Relaxed point defects in La2Ga4O9 (Pbam)

Each is one defect in a periodic cell, named by the atoms that it adds and removes. Nearby atoms may have rearranged, and its site needn't be the most stable one. Unless it was free, the lattice is the bulk crystal's, which may come from another functional.

One O vacancy (Ga16La8O35, charge +2), relaxed in r2SCAN:
59
Lattice="7.7461 0 5.8752 -7.7461 0 5.8752 0 -8.6924 5.8752" pbc="T T T"
Ga -0.197 -0.179 1.428
O -1.15 -0.488 3.027
Ga 0.96 -2.962 3.11
O -0.171 -4.244 3.88
O -3.123 -2.236 4.445
O 0.894 -1.639 4.408
Ga -0.14 -0.01 4.575
La 1.138 -5.948 5.833
O -2.577 -4.742 5.848
O 2.549 -3.833 5.803
La 2.748 -1.386 5.95
O 6.343 -0.523 5.883
La -1.052 -2.818 6.014
O -1.321 -0.381 6.005
La -5.114 -1.608 6.078
O 3.03 -6.117 7.25
Ga 3.75 -4.284 7.3
O -3.1 -2.512 7.286
O 0.844 -1.808 7.311
O -0.602 -6.929 7.39
Ga -3.853 -4.343 7.383
O 4.742 -2.588 7.357
O -7.19 -2.094 7.378
O -0.028 -4.287 8.05
Ga -1.001 -5.717 8.735
Ga 1.083 -2.942 8.746
Ga 4.934 -1.363 8.726
Ga -2.857 -1.323 8.68
Ga -4.908 -7.329 8.76
Ga 3.585 -6.954 8.764
O -2.702 -4.965 8.848
O -5.142 -3.806 8.767
O -1.173 -0.598 8.848
O 4.854 -5.343 8.941
O 2.728 -3.805 8.868
Ga 6.72 -5.746 9.02
Ga -3.966 -4.305 10.214
O -3.259 -2.266 10.233
O -0.577 -6.719 10.26
Ga 4.033 -4.066 10.268
O 0.724 -2.054 10.336
Ga -0.032 -0.061 10.299
O 6.949 -6.912 10.431
O -4.569 -6.463 10.352
O 3.158 -7.122 10.483
La -1.291 -2.819 11.559
La 1.327 -5.96 11.672
O -2.704 -4.724 11.691
O 2.692 -3.955 11.672
La -2.654 -7.04 11.811
O -6.588 -8.421 11.885
O 1.146 -8.227 11.85
La 5.061 -7.116 11.978
O 3.079 -6.18 13.197
O -0.642 -6.516 13.253
Ga 0.011 -8.634 13.357
O -3.795 -8.574 13.789
O 3.901 -8.688 13.884
O 1.183 -8.12 14.805

One La vacancy (Ga16La7O36, charge -3), loosely relaxed in r2SCAN:
59
Lattice="7.7461 0 5.8752 -7.7461 0 5.8752 0 -8.6924 5.8752" pbc="T T T"
O -1.107 -0.591 2.939
Ga 1.011 -3.064 3.064
O -0.219 -4.186 3.825
O -3.194 -2.215 4.388
O 0.891 -1.799 4.43
Ga 0.036 -0.019 4.414
O 2.732 -3.892 5.747
La -1.132 -2.869 5.697
O -2.634 -4.748 5.808
La 2.721 -1.634 6.035
O -1.184 -0.472 5.951
O 6.519 -0.375 5.997
La -5.218 -1.587 6.134
O 3.212 -6.153 7.205
O -7.128 -2.559 7.222
Ga 3.868 -4.376 7.278
O 4.778 -2.576 7.251
O -3.08 -2.498 7.281
Ga -0.098 -8.31 7.395
Ga -3.847 -4.324 7.356
O 0.616 -2.156 7.351
Ga 0.065 -0.1 7.427
O -1.012 -6.642 7.472
O 3.878 -0.093 7.859
Ga 2.797 -7.234 8.585
Ga -2.844 -1.253 8.634
O 2.715 -3.721 8.75
Ga 4.982 -1.392 8.654
O 1.158 -8.031 8.832
O 5.028 -4.912 8.791
O -5.09 -3.913 8.825
O -1.144 -0.558 8.818
O -2.674 -4.713 8.864
Ga 1.042 -2.997 8.942
Ga -1.13 -5.706 9.031
Ga 6.714 -5.669 8.987
O 0.039 -4.382 9.68
O -4.154 -6.688 10.169
O 3.149 -6.457 10.238
Ga 3.903 -4.262 10.189
O 6.749 -6.938 10.284
Ga -4.049 -4.762 10.257
O 0.815 -1.796 10.327
O -0.792 -6.891 10.416
O -3.285 -1.632 10.358
La -1.273 -2.7 11.459
La 1.183 -5.875 11.608
O -2.577 -4.792 11.621
O 2.667 -3.949 11.641
La 4.982 -7.173 11.778
O -6.521 -8.336 11.89
O 1.273 -8.282 11.851
La -2.618 -7.141 12.032
O 3.089 -6.168 13.147
O -0.562 -6.473 13.254
O -3.923 -8.655 13.717
Ga 2.897 -7.408 14.519
O 1.232 -8.162 14.715
Ga 0.055 -8.548 16.228

One La vacancy (Ga16La7O36, charge -2, atomic moments summing to 0.9 μB), loosely relaxed in r2SCAN:
59
Lattice="7.7461 0 5.8752 -7.7461 0 5.8752 0 -8.6924 5.8752" pbc="T T T"
O -1.114 -0.571 2.942
Ga 0.978 -3.049 3.04
O -0.352 -4.139 3.725
O -3.177 -2.263 4.375
O 0.859 -1.828 4.445
Ga 0.023 -0.033 4.421
La -1.149 -2.885 5.707
O -2.655 -4.758 5.771
O 2.696 -3.92 5.757
La 2.71 -1.614 6.002
O -1.194 -0.473 5.957
O 6.553 -0.367 5.99
La -5.199 -1.58 6.122
Ga 3.885 -4.265 7.236
O 4.812 -2.559 7.244
O -7.114 -2.485 7.211
O 3.247 -6.098 7.348
O -3.104 -2.508 7.286
Ga -0.081 -8.321 7.401
Ga -3.876 -4.332 7.357
O 0.635 -2.142 7.35
Ga 0.075 -0.128 7.436
O -0.973 -6.631 7.468
O 3.883 -0.092 7.864
Ga -2.832 -1.252 8.623
Ga 2.812 -7.311 8.675
O 4.954 -5.062 8.717
O 2.732 -3.711 8.742
Ga 4.985 -1.388 8.667
O 1.173 -8.077 8.849
O -5.13 -3.93 8.831
O -1.129 -0.58 8.832
O -2.696 -4.73 8.856
Ga 1.059 -2.972 8.946
Ga -1.12 -5.682 9.016
O 0.037 -4.348 9.683
O -4.18 -6.691 10.211
Ga -4.069 -4.769 10.25
Ga 3.863 -4.288 10.193
O 6.756 -6.933 10.29
O 3.158 -6.466 10.271
O 0.849 -1.774 10.332
O -3.287 -1.621 10.348
O -0.781 -6.878 10.401
La -1.248 -2.672 11.424
La 1.185 -5.892 11.622
O -2.597 -4.776 11.62
O 2.643 -3.955 11.649
O 1.265 -8.303 11.841
La 5.001 -7.181 11.82
O -6.489 -8.287 11.906
La -2.565 -7.141 11.994
O -0.561 -6.498 13.23
O 3.094 -6.179 13.161
O -3.877 -8.617 13.717
Ga 2.899 -7.41 14.537
O 1.226 -8.145 14.716
Ga -1.017 -5.72 14.835
Ga 0.078 -8.529 16.236

One Ga vacancy (Ga15La8O36, charge -3), loosely relaxed in r2SCAN:
59
Lattice="7.7461 0 5.8752 -7.7461 0 5.8752 0 -8.6924 5.8752" pbc="T T T"
Ga 1.035 -3.052 3.083
O -1.177 -1.213 3.387
O 0.031 -4.341 3.958
O 1.123 -1.682 4.316
Ga 0.003 -0.002 4.267
O -3.542 -2.227 4.433
La -1.271 -2.675 5.531
O 6.314 -0.421 5.715
La 1.23 -5.992 5.777
O -2.606 -4.665 5.76
O 2.634 -3.94 5.787
La 2.685 -1.555 6.036
O -1.234 -0.373 5.994
La -5.287 -1.624 6.2
O -0.571 -6.016 7.248
O -7.171 -2.673 7.248
O -3.044 -2.511 7.221
O 3.184 -6.204 7.288
Ga -3.875 -4.348 7.28
Ga 3.875 -4.347 7.306
O 4.569 -2.492 7.286
O 0.632 -2.194 7.335
Ga 0.008 -0.016 7.418
O -4.013 -0.084 8.019
Ga -4.905 -7.302 8.683
O -2.698 -4.874 8.739
O -5.046 -3.821 8.741
Ga -2.84 -1.395 8.681
Ga 2.914 -7.288 8.771
O 5.139 -4.743 8.767
O 2.61 -3.952 8.765
Ga 4.837 -1.405 8.767
O -1.203 -0.534 8.804
Ga 6.745 -5.661 8.954
Ga -1.032 -5.639 8.958
Ga 1.008 -3.031 8.954
O 1.181 -7.479 9.265
O -0.029 -4.349 9.832
O -1.119 -7.011 10.191
O -4.46 -6.403 10.238
Ga -3.871 -4.349 10.182
Ga 3.874 -4.349 10.203
O -3.282 -2.293 10.236
O 6.971 -6.847 10.343
O 3.544 -6.467 10.312
O 0.776 -1.845 10.342
La 1.269 -6.021 11.412
O -6.319 -8.274 11.593
O 2.605 -4.03 11.634
La -1.225 -2.705 11.649
O -2.63 -4.754 11.662
O 1.242 -8.323 11.87
La -2.672 -7.137 11.919
La 5.291 -7.066 12.077
O 3.044 -6.184 13.098
O -0.626 -6.487 13.207
O 4.012 -8.612 13.891
O 1.201 -8.157 14.682
Ga -0.003 -8.691 16.203

One Ga vacancy (Ga15La8O36, charge -2, atomic moments summing to 0.9 μB), loosely relaxed in r2SCAN:
59
Lattice="7.7461 0 5.8752 -7.7461 0 5.8752 0 -8.6924 5.8752" pbc="T T T"
Ga 1.044 -3.052 3.095
O -1.193 -1.188 3.371
O 0.033 -4.348 3.949
O 1.095 -1.688 4.335
Ga 0.002 -0.003 4.272
O -3.531 -2.23 4.436
La -1.27 -2.686 5.546
O 6.339 -0.429 5.69
La 1.205 -5.938 5.781
O -2.61 -4.67 5.763
O 2.632 -3.935 5.788
La 2.685 -1.558 6.032
O -1.236 -0.382 5.982
La -5.271 -1.651 6.195
O -3.045 -2.516 7.225
O 3.17 -6.2 7.282
O -0.585 -6.027 7.258
Ga -3.873 -4.349 7.291
Ga 3.875 -4.347 7.311
O -7.155 -2.663 7.258
O 4.581 -2.495 7.28
O 0.63 -2.176 7.34
Ga 0.005 -0.012 7.4
O -4.014 -0.095 8.02
Ga -4.899 -7.296 8.681
Ga -2.844 -1.402 8.679
Ga 2.932 -7.291 8.764
O -2.711 -4.895 8.752
O 5.14 -4.749 8.765
O 2.61 -3.944 8.764
O -5.031 -3.802 8.754
Ga 4.816 -1.404 8.761
O -1.214 -0.515 8.794
Ga 6.745 -5.671 8.955
Ga -1.039 -5.642 8.972
Ga 1.007 -3.022 8.955
O 1.194 -7.505 9.249
O -0.03 -4.345 9.826
O -1.093 -7.009 10.209
Ga -3.869 -4.349 10.193
Ga 3.874 -4.349 10.199
O 6.972 -6.854 10.349
O 3.534 -6.465 10.313
O -4.486 -6.416 10.253
O -3.255 -2.279 10.252
O 0.777 -1.838 10.348
Ga 0 0 10.284
La 1.27 -6.009 11.424
O -6.342 -8.263 11.567
O 2.611 -4.023 11.638
O -2.628 -4.759 11.664
La -1.199 -2.754 11.656
O 1.241 -8.313 11.858
La -2.676 -7.134 11.914
La 5.274 -7.039 12.071
O 3.045 -6.178 13.103
O -0.623 -6.506 13.211
O 4.013 -8.603 13.892
O 1.214 -8.177 14.67

One interstitial O atom (Ga16La8O37, charge -2), relaxed in r2SCAN:
61
Lattice="7.7461 0 5.8752 -7.7461 0 5.8752 0 -8.6924 5.8752" pbc="T T T"
O -1.166 -0.536 2.881
Ga 1.036 -3.062 3.081
O -0.008 -4.347 3.952
Ga 0.059 -0.007 4.349
O -3.257 -1.955 4.391
O 0.827 -1.818 4.431
La 1.321 -5.945 5.615
La -1.329 -2.736 5.635
O -2.689 -4.741 5.73
O 2.679 -3.938 5.729
La 2.817 -1.514 5.811
O -1.177 -0.404 5.897
O 6.46 -0.399 5.925
La -5.128 -1.551 6.035
O 4.714 -2.517 7.201
O -0.626 -6.517 7.282
O 3.083 -6.154 7.299
Ga -3.885 -4.345 7.29
Ga 3.872 -4.337 7.288
O -7.112 -2.491 7.279
O -3.101 -2.523 7.304
O 0.626 -2.135 7.283
Ga -0.12 -8.412 7.356
Ga 0.094 -0.23 7.357
O 3.863 0.001 7.752
Ga 4.9 -1.313 8.593
O 1.204 -8.173 8.737
Ga 2.946 -7.482 8.733
O -2.728 -5.039 8.724
O 2.714 -3.638 8.72
Ga -2.968 -1.187 8.736
O -1.219 -0.514 8.743
O 5.061 -4.782 8.794
O -5.071 -3.904 8.801
Ga -1.032 -5.713 8.896
Ga 1.021 -2.953 8.894
Ga 6.693 -5.632 8.95
O -0.009 -4.33 9.629
O 3.862 -8.681 10.052
O 3.039 -6.211 10.165
Ga 3.739 -4.414 10.155
Ga -3.743 -4.25 10.156
O -3.06 -2.455 10.167
O -0.774 -6.89 10.298
O 6.895 -6.866 10.311
O -4.496 -6.749 10.269
O 0.768 -1.782 10.302
La 1.126 -5.873 11.605
O -2.612 -4.787 11.634
O 2.609 -3.893 11.632
La -1.144 -2.792 11.601
La 4.901 -7.165 11.672
O -6.587 -8.275 11.779
O 1.269 -8.27 11.793
La -2.642 -7.136 11.9
O 3.016 -6.162 13.076
O -0.653 -6.27 13.168
O -3.883 -8.685 13.362
Ga 2.836 -7.373 14.466
O 1.151 -8.132 14.638
Ga -0.073 -8.672 16.103

One interstitial O atom (Ga16La8O37, charge -1, atomic moments summing to 0.9 μB), loosely relaxed in r2SCAN:
61
Lattice="7.7461 0 5.8752 -7.7461 0 5.8752 0 -8.6924 5.8752" pbc="T T T"
O -1.188 -0.551 2.914
Ga 1.019 -3 3.051
O -0.007 -4.347 3.849
O -3.253 -2.207 4.337
Ga 0.016 -0.005 4.372
O 3.865 -0.004 4.367
O 0.803 -1.814 4.456
La 1.227 -5.933 5.666
O -2.649 -4.726 5.724
O 2.637 -3.95 5.726
La -1.237 -2.745 5.683
La 2.718 -1.535 5.938
O -1.243 -0.394 5.901
O 6.5 -0.418 5.925
La -5.101 -1.574 6.02
O 3.057 -6.166 7.246
O -3.075 -2.511 7.25
O 4.707 -2.521 7.185
O -0.622 -6.57 7.293
Ga -3.878 -4.332 7.259
Ga 3.866 -4.345 7.261
O -7.117 -2.204 7.304
O 0.608 -2.102 7.297
Ga -0.031 -8.627 7.373
Ga 0.001 -0.02 7.373
Ga 4.905 -1.362 8.613
Ga 2.907 -7.435 8.667
O -2.704 -4.956 8.696
O 5.066 -4.866 8.72
O -5.081 -3.816 8.72
O 2.691 -3.722 8.696
Ga -2.922 -1.243 8.675
O 1.195 -8.151 8.785
O -1.209 -0.532 8.788
Ga -1.039 -5.72 8.881
Ga 1.027 -2.949 8.884
O -0.003 -4.338 9.611
Ga -3.881 -4.39 10.127
Ga 3.874 -4.271 10.128
O -4.508 -6.473 10.207
O 3.17 -6.333 10.171
O -3.182 -2.353 10.175
O -0.81 -6.878 10.304
O 6.924 -6.872 10.329
O 0.801 -1.8 10.313
La 1.178 -5.9 11.508
La -1.188 -2.776 11.522
O -2.62 -4.757 11.597
O 2.609 -3.922 11.594
O -6.522 -8.284 11.782
O 1.227 -8.256 11.797
La 5.006 -7.143 11.805
La -2.669 -7.103 11.878
O 3.022 -6.155 13.056
O -0.646 -6.514 13.183
O -3.878 -8.684 13.47
O 3.865 -8.687 13.761
Ga 2.826 -7.317 14.483
O 1.174 -8.129 14.669
Ga -1.038 -5.691 14.797
Ga -0.03 -8.679 16.124

One interstitial La atom (Ga16La9O36, charge +3), loosely relaxed in r2SCAN:
61
Lattice="7.7461 0 5.8752 -7.7461 0 5.8752 0 -8.6924 5.8752" pbc="T T T"
Ga -0.115 -0.033 1.489
O -1.227 -0.486 3.037
Ga 1.097 -2.968 3.167
O 4.014 -0.094 3.595
O 0.166 -4.148 4.395
O 0.868 -1.73 4.524
O -3.285 -1.523 4.532
La -1.345 -2.601 5.699
O -2.661 -4.648 5.789
La 2.885 -1.672 5.77
La 1.323 -5.976 5.935
O 2.762 -4.048 5.886
O 6.424 -0.487 5.912
La -5.207 -1.575 6.09
O -1.187 -0.14 6.095
O 3.404 -6.678 7.331
O -0.645 -6.617 7.261
Ga 4.032 -4.414 7.308
Ga -3.903 -4.319 7.343
O 4.744 -2.555 7.265
O -3.137 -2.427 7.327
O 0.761 -2.251 7.275
Ga 0.301 -0.435 7.335
O -7.184 -2.173 7.458
Ga 4.871 -1.362 8.611
O 1.2 -8.235 8.688
O 2.788 -3.841 8.749
O -1.162 -0.668 8.729
Ga -0.917 -5.659 8.809
O -2.71 -5.188 8.759
Ga 2.815 -7.483 8.899
O 5.132 -4.867 8.87
O -5.006 -3.764 8.851
Ga 1.143 -3.012 8.934
Ga -2.766 -1.599 8.922
Ga 6.929 -5.228 9.271
O 0.042 -4.339 9.633
O 6.733 -6.902 10.093
O -4.775 -6.41 10.124
O -0.633 -6.87 10.231
Ga -3.804 -4.529 10.249
Ga 3.762 -4.539 10.23
Ga 0.213 -8.654 10.262
O 3.136 -6.33 10.295
O 0.795 -1.855 10.337
Ga -0.075 -0.058 10.265
La -2.787 -7.642 10.375
O -2.969 -2.7 10.358
La 1.143 -5.84 11.619
O 2.592 -3.858 11.637
O -6.605 -8.31 11.749
O -2.602 -5.146 11.721
La -1.063 -3.021 11.721
O 1.405 -8.3 11.825
La 5.018 -7.12 11.876
O 3.021 -6.084 13.025
O -0.28 -5.524 13.42
La -2.069 -7.207 13.668
O 4.021 -8.421 14.004
Ga 2.578 -7.22 14.367
O 1.046 -8.154 14.61

One interstitial La atom (Ga16La9O36, charge +4, atomic moments summing to 0.9 μB), loosely relaxed in r2SCAN:
61
Lattice="7.7461 0 5.8752 -7.7461 0 5.8752 0 -8.6924 5.8752" pbc="T T T"
Ga -0.108 -0.03 1.502
O -1.238 -0.462 3.043
Ga 1.086 -2.937 3.154
O 3.978 -0.156 3.609
O 0.202 -4.164 4.356
O 0.88 -1.723 4.526
O -3.276 -1.551 4.522
La -1.334 -2.621 5.681
La 2.921 -1.618 5.723
O -2.66 -4.653 5.798
La 1.348 -6.015 5.948
O 2.914 -4.135 5.886
O 6.432 -0.485 5.91
La -5.187 -1.575 6.083
O -1.168 -0.162 6.097
O 3.418 -6.717 7.349
O -0.637 -6.604 7.264
Ga -3.911 -4.306 7.309
O 4.741 -2.546 7.255
O -3.125 -2.432 7.307
O 0.821 -2.256 7.263
Ga 0.321 -0.451 7.33
Ga 4.044 -4.363 7.42
O -7.179 -2.119 7.454
Ga 4.877 -1.362 8.605
O 1.166 -8.175 8.717
O -2.716 -5.188 8.735
O -1.153 -0.712 8.74
Ga -0.921 -5.661 8.822
O 2.761 -3.872 8.77
O -5.021 -3.73 8.812
Ga 2.816 -7.498 8.926
O 5.129 -4.846 8.914
Ga 1.134 -3.006 8.943
Ga -2.763 -1.634 8.912
Ga 6.931 -5.227 9.243
O 0.025 -4.328 9.643
O 6.715 -6.898 10.077
O -4.757 -6.396 10.115
Ga -3.844 -4.519 10.131
Ga 0.196 -8.644 10.285
O -0.689 -6.847 10.275
O 3.161 -6.35 10.316
Ga 3.752 -4.547 10.259
O -2.965 -2.741 10.348
O 0.822 -1.826 10.333
Ga -0.071 -0.039 10.262
La -2.8 -7.686 10.382
La 1.142 -5.839 11.612
O 2.579 -3.853 11.638
O -6.598 -8.302 11.75
La -1.025 -2.955 11.711
O 1.421 -8.301 11.823
O -2.641 -5.163 11.771
La 5.024 -7.111 11.906
O 3.005 -6.072 13.034
O -0.415 -5.481 13.334
La -2.088 -7.285 13.727
O 3.996 -8.444 13.998
Ga 2.578 -7.225 14.364
O 0.998 -8.092 14.586

One interstitial Ga atom (Ga17La8O36, charge +3), relaxed in r2SCAN:
61
Lattice="7.7461 0 5.8752 -7.7461 0 5.8752 0 -8.6924 5.8752" pbc="T T T"
Ga -0.087 -0.53 1.587
O -1.329 -0.527 2.981
Ga 0.975 -3.032 3.096
O -0.212 -4.332 3.708
O -3.238 -2.217 4.406
Ga -0.066 -0.026 4.426
O 0.724 -1.854 4.478
O -2.679 -4.71 5.735
O 2.577 -3.924 5.725
La -1.122 -2.831 5.873
La 2.66 -1.458 5.937
O -1.271 -0.445 5.947
La -4.996 -1.414 6.036
O 6.473 -0.49 5.971
O 2.79 -6.163 7.334
O -0.31 -5.85 7.333
Ga -3.963 -4.342 7.326
Ga 3.723 -4.331 7.264
O 4.747 -2.698 7.295
O -3.176 -2.509 7.289
O -7.098 -2.25 7.33
O 0.72 -2.03 7.392
Ga 1.147 -6.925 7.642
O 3.796 -0.183 7.743
Ga 4.844 -1.448 8.632
Ga -2.813 -1.293 8.632
O 4.792 -5.353 8.735
O 1.113 -8.339 8.775
Ga 3.715 -6.991 8.803
O -2.729 -4.851 8.775
O 2.676 -3.822 8.831
O -5.197 -4.008 8.87
O -1.135 -0.621 8.863
Ga -1.016 -5.432 9.02
Ga 1.094 -2.842 9.002
O -0.006 -4.128 9.838
O -0.697 -6.806 10.23
Ga -3.786 -4.025 10.17
O -3.252 -2.176 10.213
O -4.406 -7.08 10.279
Ga 3.897 -4.046 10.264
O 6.859 -6.874 10.353
O 0.957 -1.638 10.414
O 3.363 -7.065 10.546
La -6.353 -5.868 10.783
La 1.326 -5.992 11.555
O -2.724 -4.757 11.603
La -1.183 -2.855 11.551
La -2.568 -7.109 11.732
O 2.595 -3.876 11.697
O 1.166 -8.304 11.839
O -6.664 -8.113 12.011
La 5.194 -7.04 12.082
O -0.623 -6.521 13.137
O 3.102 -6.202 13.169
Ga -0.012 -8.679 13.308
O -3.653 -8.509 13.707
Ga 2.871 -7.53 14.443
Ga -1.128 -5.785 14.732
O 1.094 -7.926 14.758
Ga -0.071 -8.667 16.202

One interstitial Ga atom (Ga17La8O36, charge +2, atomic moments summing to 0.7 μB), loosely relaxed in r2SCAN:
61
Lattice="7.7461 0 5.8752 -7.7461 0 5.8752 0 -8.6924 5.8752" pbc="T T T"
Ga 0 -0.391 1.518
O -1.319 -0.472 2.903
Ga 0.948 -3.038 3.075
O -0.19 -4.351 3.737
O -3.219 -2.222 4.367
Ga -0.08 -0.037 4.374
O 0.708 -1.849 4.458
La 1.329 -6 5.194
O -2.685 -4.717 5.726
O 2.558 -3.925 5.713
La -1.106 -2.834 5.851
La 2.667 -1.427 5.894
O 6.454 -0.486 5.949
O -1.279 -0.442 5.906
La -5.033 -1.439 6.036
Ga 3.727 -4.343 7.233
O 2.85 -6.206 7.283
Ga -3.965 -4.332 7.291
O 4.708 -2.676 7.286
O -3.138 -2.513 7.258
O -7.128 -2.208 7.328
O 0.732 -2.051 7.34
O -0.257 -5.88 7.374
O 3.773 -0.143 7.769
Ga 1.259 -6.518 8.322
Ga 4.856 -1.411 8.609
Ga -2.798 -1.326 8.631
O 1.13 -8.326 8.746
Ga 3.762 -7.041 8.834
O 4.799 -5.36 8.779
O -2.787 -4.889 8.761
O -5.175 -3.897 8.79
O 2.665 -3.839 8.791
O -1.11 -0.67 8.845
Ga -1.082 -5.423 9.027
Ga 1.075 -2.863 8.953
O -0.086 -4.09 9.801
O -0.746 -6.805 10.227
Ga -3.85 -4.064 10.16
Ga 3.912 -4.044 10.22
O -3.252 -2.208 10.205
O -4.422 -6.969 10.268
Ga -0.038 -0.018 10.313
O 6.839 -6.916 10.367
O 0.972 -1.696 10.375
O 3.482 -7.308 10.586
La 1.337 -6.001 11.526
O -2.722 -4.754 11.595
O 2.6 -3.883 11.647
La -1.202 -2.813 11.578
La -2.605 -7.112 11.729
O 1.145 -8.294 11.816
O -6.639 -8.228 11.912
La 5.21 -7.063 12.131
O 3.069 -6.187 13.137
O -0.655 -6.559 13.158
Ga -0.043 -8.644 13.287
O -3.604 -8.53 13.708
Ga 2.833 -7.468 14.454
O 1.085 -7.951 14.734
Ga -1.1 -5.8 14.773

O in place of one La atom (Ga16La7O37, charge +1, atomic moments summing to 1.7 μB), relaxed in r2SCAN:
60
Lattice="7.7461 0 5.8752 -7.7461 0 5.8752 0 -8.6924 5.8752" pbc="T T T"
Ga 0.995 -2.914 3.02
O -1.206 -0.652 3.111
O -0.417 -3.971 3.592
O -3.262 -2.302 4.406
O 0.905 -1.833 4.524
Ga 0.016 -0.036 4.507
La -1.175 -2.892 5.637
O -2.679 -4.778 5.742
O 2.856 -3.985 5.747
O 6.808 -0.296 5.926
La -5.034 -1.593 6
La 2.768 -1.543 5.971
O -1.201 -0.47 6.009
O 1.655 -6.5 6.269
O 2.684 -6.252 7.184
Ga -3.881 -4.338 7.325
Ga 3.943 -4.19 7.343
O -3.129 -2.506 7.276
O 4.87 -2.541 7.251
O 0.709 -2.207 7.334
O -7.023 -1.962 7.32
Ga 0.158 -0.345 7.4
O -0.899 -6.797 7.542
Ga -0.15 -8.642 7.593
O 3.83 -0.146 7.868
O 4.808 -5.216 8.648
Ga -2.844 -1.273 8.617
O 2.7 -3.774 8.743
Ga 4.898 -1.423 8.729
Ga 2.796 -7.421 8.767
O -2.684 -4.784 8.808
O -5.171 -3.919 8.792
O -1.119 -0.645 8.781
O 1.162 -8.195 8.874
Ga 6.645 -5.568 8.921
Ga -1.087 -5.723 9.014
Ga 1.058 -2.977 8.981
O -0.032 -4.302 9.738
Ga -4.099 -4.849 10.091
O 6.729 -6.854 10.204
O -4.193 -6.746 10.213
Ga 3.787 -4.461 10.188
O 3.13 -6.464 10.268
O 0.915 -1.674 10.323
O -0.782 -6.881 10.44
O -3.18 -1.588 10.382
La -1.207 -2.636 11.402
O -2.771 -4.719 11.602
La 1.171 -5.901 11.693
O 2.599 -3.929 11.667
O 1.276 -8.308 11.867
O -6.244 -7.792 11.894
La 5.097 -7.138 11.879
La -2.508 -7.135 12.045
O 3.133 -6.193 13.15
O -0.669 -6.109 13.105
O -3.835 -8.57 13.717
Ga 2.884 -7.428 14.51
O 1.151 -8.059 14.641
Ga -0.076 -8.486 16.022

O in place of one La atom (Ga16La7O37, charge -1), loosely relaxed in r2SCAN:
60
Lattice="7.7461 0 5.8752 -7.7461 0 5.8752 0 -8.6924 5.8752" pbc="T T T"
Ga 1.008 -2.959 2.847
O -1.202 -0.58 2.997
O -3.174 -2.352 4.384
O 0.641 -2.088 4.451
Ga -0.058 -0.075 4.47
O 4.538 -1.681 4.578
O -2.695 -4.74 5.794
O 2.734 -3.946 5.8
La -1.182 -2.88 5.877
O 6.729 -0.269 5.926
La 2.664 -1.661 5.99
La -4.998 -1.515 5.993
O -1.287 -0.54 5.954
O 1.631 -6.474 6.329
O 2.816 -6.318 7.152
Ga 3.916 -4.278 7.265
O 4.807 -2.559 7.266
O -3.109 -2.448 7.326
O -6.901 -1.752 7.31
Ga -3.91 -4.31 7.381
O 0.607 -2.133 7.411
Ga 0.009 -0.084 7.43
Ga -0.035 -8.503 7.515
O -0.957 -6.72 7.555
O 3.83 -0.126 7.872
O 4.885 -5.165 8.675
O 2.7 -3.759 8.743
Ga 4.921 -1.413 8.702
Ga -2.837 -1.248 8.731
Ga 2.769 -7.329 8.781
O -2.672 -4.716 8.846
O -5.088 -3.825 8.859
O -1.128 -0.569 8.885
O 1.16 -8.151 8.964
Ga 1.055 -2.948 9.015
Ga -1.108 -5.691 9.067
O -0.005 -4.298 9.806
O -4.163 -6.667 10.178
Ga 3.803 -4.38 10.197
O 6.873 -6.682 10.261
O 3.097 -6.369 10.304
Ga -4.026 -4.721 10.252
O 0.925 -1.687 10.384
O -0.798 -6.882 10.453
La -1.157 -2.677 11.606
O -2.588 -4.817 11.674
O 2.588 -3.877 11.718
O 1.216 -8.381 11.819
La 1.094 -5.891 11.762
La 5.107 -7.107 11.862
O -6.343 -7.9 11.986
La -2.654 -7.191 11.957
O 3.104 -6.175 13.147
O -0.689 -6.866 13.193
O -3.846 -8.566 13.832
O -0.111 -4.27 13.868
Ga 2.901 -7.398 14.526
Ga -1.053 -5.709 14.596
O 1.216 -8.086 14.713
Ga 0.005 -8.427 16.131

O in place of one La atom (Ga16La7O37, charge +2, atomic moments summing to 2.6 μB), loosely relaxed in r2SCAN:
60
Lattice="7.7461 0 5.8752 -7.7461 0 5.8752 0 -8.6924 5.8752" pbc="T T T"
O -1.253 -0.573 2.943
O -3.997 -0.085 3.837
O -2.996 -2.662 4.424
O 0.617 -2.099 4.36
Ga -0.138 -0.096 4.43
O -2.679 -4.856 5.849
La -4.854 -1.593 5.843
La 2.553 -1.585 5.811
O 2.673 -3.834 5.883
La -1.108 -3.023 5.866
O -1.37 -0.583 5.887
O 6.761 -0.251 5.872
O 1.713 -6.482 6.258
O 2.736 -6.265 7.18
O -6.874 -1.689 7.224
Ga -3.938 -4.427 7.348
Ga 3.915 -4.044 7.34
O -3.022 -2.629 7.291
O 4.557 -2.161 7.301
Ga -0.106 -0.146 7.332
O 0.652 -2.055 7.358
Ga -0.05 -8.595 7.511
O -0.812 -6.724 7.497
O 4.888 -5.099 8.633
Ga -6.733 -2.933 8.613
Ga -2.848 -1.397 8.654
Ga 2.791 -7.462 8.769
O -5.085 -3.774 8.765
O 2.689 -3.739 8.809
O -1.207 -0.584 8.832
O 1.137 -8.169 8.935
Ga -4.849 -7.317 8.906
O -2.721 -4.929 8.872
Ga -0.992 -5.714 9.013
Ga 1.04 -2.914 8.965
Ga 4.864 -1.402 8.961
O -0.069 -4.235 9.734
O 6.919 -6.659 10.176
O -4.227 -6.106 10.172
Ga 3.836 -4.478 10.184
O 3.158 -6.476 10.261
Ga -3.914 -4.159 10.275
O -3.221 -2.193 10.283
O 0.913 -1.614 10.321
O -0.814 -6.873 10.44
La 1.154 -5.976 11.75
O 2.605 -4.005 11.706
La -1.072 -2.703 11.714
O 1.133 -8.395 11.763
O -6.176 -7.786 11.845
La -2.7 -7.14 11.815
La 5.201 -7.09 11.767
O -2.606 -4.618 11.778
O -0.716 -6.888 13.152
O 3.193 -6.444 13.182
O -0.111 -4.241 13.741
O -3.867 -8.68 13.76
Ga -1.072 -5.666 14.515
O 1.17 -8.03 14.636
Ga -0.077 -8.484 16.019
